Relaxed surfaces of HfTa3C4 (Cmmm)

Miller indices refer to the conventional cell with roughly a = 6.3 Å, b = 9.0 Å, c = 3.2 Å. A slab's termination, or an adsorbate's site, needn't be the most stable one. Unless it was free, the lattice is the bulk crystal's, which may come from another functional.

A (010) slab (12 C, 3 Hf and 9 Ta atoms), relaxed in PBEsol with the first 8 atoms held:
24
Lattice="3.1627 0 0 0 6.3386 0 0 0 26.2076" pbc="T T F"
Ta 0 0 11.973
C 1.581 1.549 11.973
Hf 0 3.169 11.973
C 1.581 4.789 11.973
C 0 0 14.186
Ta 1.581 1.585 14.21
C 0 3.169 14.234
Ta 1.581 4.754 14.21
Hf 0 0 7.544
C 1.581 1.639 7.465
C 1.581 4.7 7.465
Ta 0 3.169 7.649
C 0 0 9.733
C 0 3.169 9.703
Ta 1.581 1.531 9.765
Ta 1.581 4.808 9.765
Hf 0 0 16.413
Ta 0 3.169 16.427
C 1.581 1.612 16.457
C 1.581 4.727 16.457
Ta 1.581 1.592 18.543
Ta 1.581 4.747 18.543
C 0 0 18.742
C 0 3.169 18.726

A (201) slab (20 C, 5 Hf and 15 Ta atoms), relaxed in PBEsol:
40
Lattice="6.3291 0 0 0.0057 6.3291 0 0 0 24.0046" pbc="T T F"
C 3.193 3.19 7.489
C 6.307 3.19 7.495
C 3.196 6.304 7.495
C 6.308 6.302 7.468
Hf 1.584 1.582 7.557
Ta 4.744 1.59 7.672
Ta 1.595 4.742 7.672
Ta 4.753 4.748 7.658
C 4.737 4.733 9.723
Hf 0.013 0.013 9.802
Ta 3.148 0.025 9.78
C 1.6 1.599 9.755
C 4.739 1.6 9.767
Ta 0.028 3.148 9.78
Ta 3.156 3.153 9.783
C 1.605 4.737 9.767
C 0.019 0.019 12.033
C 3.151 0.021 12.002
Ta 1.587 1.586 12.002
Ta 4.752 1.586 12.002
C 0.023 3.151 12.002
C 3.155 3.152 11.971
Ta 1.59 4.75 12.002
Hf 4.754 4.75 12.002
Ta 0.018 0.018 14.222
Ta 3.146 0.023 14.225
C 1.574 1.572 14.249
C 4.765 1.571 14.238
Ta 0.026 3.146 14.225
Hf 3.161 3.158 14.202
C 1.575 4.763 14.238
C 4.772 4.767 14.282
Ta 4.759 1.581 16.332
Ta 1.585 4.758 16.332
Ta 4.756 4.752 16.346
Hf 1.59 1.589 16.448
C 3.201 3.198 16.537
C 6.313 3.196 16.51
C 3.202 6.31 16.51
C 6.316 6.311 16.516
